Relaxed structures: Ba2Ca2As2O

In Ba2Ca2As2O, every As atom was replaced by P or Sb. Each began in the structure of Ba2Ca2As2O, and the atoms and the lattice relaxed within its symmetry.

Ba2Ca2As2O (I4/mmm), relaxed in PBEsol (our DFT code):
{"group": "I4/mmm", "cell": {"a": 4.661, "c": 16.803}, "sites": [["As", "4e", 0, 0, 0.3749], ["Ba", "4e", 0, 0, 0.1688], ["Ca", "4c", 0, 0.5, 0], ["O", "2a", 0, 0, 0]]}

Ba2Ca2As2O (I4/mmm), relaxed in SCAN (VASP):
{"group": "I4/mmm", "cell": {"a": 4.714, "c": 16.969}, "sites": [["As", "4e", 0, 0, 0.375], ["Ba", "4e", 0, 0, 0.1687], ["Ca", "4c", 0, 0.5, 0], ["O", "2a", 0, 0, 0]]}

Ba2Ca2As2O (I4/mmm), relaxed in r2SCAN-L (VASP):
{"group": "I4/mmm", "cell": {"a": 4.702, "c": 16.925}, "sites": [["As", "4e", 0, 0, 0.3751], ["Ba", "4e", 0, 0, 0.1689], ["Ca", "4c", 0, 0.5, 0], ["O", "2a", 0, 0, 0]]}

Ba2Ca2As2O (I4/mmm), relaxed in WC (SIESTA):
{"group": "I4/mmm", "cell": {"a": 4.668, "c": 16.831}, "sites": [["As", "4e", 0, 0, 0.3751], ["Ba", "4e", 0, 0, 0.1687], ["Ca", "4c", 0, 0.5, 0], ["O", "2a", 0, 0, 0]]}

Ba2Ca2P2O (I4/mmm), relaxed in r2SCAN (our DFT code):
{"group": "I4/mmm", "cell": {"a": 4.646, "c": 16.707}, "sites": [["Ba", "4e", 0, 0, 0.1701], ["Ca", "4c", 0, 0.5, 0], ["O", "2a", 0, 0, 0], ["P", "4e", 0, 0, 0.376]]}

Ba2Ca2P2O (I4/mmm), relaxed in SCAN (VASP):
{"group": "I4/mmm", "cell": {"a": 4.647, "c": 16.672}, "sites": [["Ba", "4e", 0, 0, 0.1701], ["Ca", "4c", 0, 0.5, 0], ["O", "2a", 0, 0, 0], ["P", "4e", 0, 0, 0.3758]]}

Ba2Ca2P2O (I4/mmm), relaxed in r2SCAN-L (VASP):
{"group": "I4/mmm", "cell": {"a": 4.634, "c": 16.603}, "sites": [["Ba", "4e", 0, 0, 0.1705], ["Ca", "4c", 0, 0.5, 0], ["O", "2a", 0, 0, 0], ["P", "4e", 0, 0, 0.3759]]}

Ba2Ca2P2O (I4/mmm), relaxed in WC (SIESTA):
{"group": "I4/mmm", "cell": {"a": 4.606, "c": 16.538}, "sites": [["Ba", "4e", 0, 0, 0.1702], ["Ca", "4c", 0, 0.5, 0], ["O", "2a", 0, 0, 0], ["P", "4e", 0, 0, 0.3759]]}

Ba2Ca2Sb2O (I4/mmm), relaxed in r2SCAN (our DFT code):
{"group": "I4/mmm", "cell": {"a": 4.904, "c": 17.749}, "sites": [["Ba", "4e", 0, 0, 0.1647], ["Ca", "4c", 0, 0.5, 0], ["O", "2a", 0, 0, 0], ["Sb", "4e", 0, 0, 0.3735]]}

Ba2Ca2Sb2O (I4/mmm), relaxed in PBEsol (our DFT code):
{"group": "I4/mmm", "cell": {"a": 4.845, "c": 17.514}, "sites": [["Ba", "4e", 0, 0, 0.1648], ["Ca", "4c", 0, 0.5, 0], ["O", "2a", 0, 0, 0], ["Sb", "4e", 0, 0, 0.3731]]}

Ba2Ca2Sb2O (I4/mmm), relaxed in SCAN (VASP):
{"group": "I4/mmm", "cell": {"a": 4.906, "c": 17.721}, "sites": [["Ba", "4e", 0, 0, 0.1647], ["Ca", "4c", 0, 0.5, 0], ["O", "2a", 0, 0, 0], ["Sb", "4e", 0, 0, 0.3732]]}

Ba2Ca2Sb2O (I4/mmm), relaxed in r2SCAN-L (VASP):
{"group": "I4/mmm", "cell": {"a": 4.889, "c": 17.661}, "sites": [["Ba", "4e", 0, 0, 0.1649], ["Ca", "4c", 0, 0.5, 0], ["O", "2a", 0, 0, 0], ["Sb", "4e", 0, 0, 0.3733]]}

Ba2Ca2Sb2O (I4/mmm), relaxed in WC (SIESTA):
{"group": "I4/mmm", "cell": {"a": 4.844, "c": 17.516}, "sites": [["Ba", "4e", 0, 0, 0.165], ["Ca", "4c", 0, 0.5, 0], ["O", "2a", 0, 0, 0], ["Sb", "4e", 0, 0, 0.3729]]}

Ba2Ca2P2O (I4/mmm), held on the lattice of Ba2Ca2As2O, relaxed in r2SCAN (our DFT code):
{"group": "I4/mmm", "cell": {"a": 4.711, "c": 17.005}, "sites": [["Ba", "4e", 0, 0, 0.1681], ["Ca", "4c", 0, 0.5, 0], ["O", "2a", 0, 0, 0], ["P", "4e", 0, 0, 0.3769]]}

Ba2Ca2P2O (I4/mmm), held on the lattice of Ba2Ca2As2O, relaxed in PBEsol (our DFT code):
{"group": "I4/mmm", "cell": {"a": 4.661, "c": 16.803}, "sites": [["Ba", "4e", 0, 0, 0.1684], ["Ca", "4c", 0, 0.5, 0], ["O", "2a", 0, 0, 0], ["P", "4e", 0, 0, 0.3766]]}

Ba2Ca2P2O (I4/mmm), held on the lattice of Ba2Ca2As2O, relaxed in SCAN (VASP):
{"group": "I4/mmm", "cell": {"a": 4.714, "c": 16.969}, "sites": [["Ba", "4e", 0, 0, 0.1682], ["Ca", "4c", 0, 0.5, 0], ["O", "2a", 0, 0, 0], ["P", "4e", 0, 0, 0.3766]]}

Ba2Ca2P2O (I4/mmm), held on the lattice of Ba2Ca2As2O, relaxed in r2SCAN-L (VASP):
{"group": "I4/mmm", "cell": {"a": 4.702, "c": 16.925}, "sites": [["Ba", "4e", 0, 0, 0.1685], ["Ca", "4c", 0, 0.5, 0], ["O", "2a", 0, 0, 0], ["P", "4e", 0, 0, 0.3768]]}

Ba2Ca2P2O (I4/mmm), held on the lattice of Ba2Ca2As2O, relaxed in WC (SIESTA):
{"group": "I4/mmm", "cell": {"a": 4.668, "c": 16.832}, "sites": [["Ba", "4e", 0, 0, 0.1684], ["Ca", "4c", 0, 0.5, 0], ["O", "2a", 0, 0, 0], ["P", "4e", 0, 0, 0.3767]]}
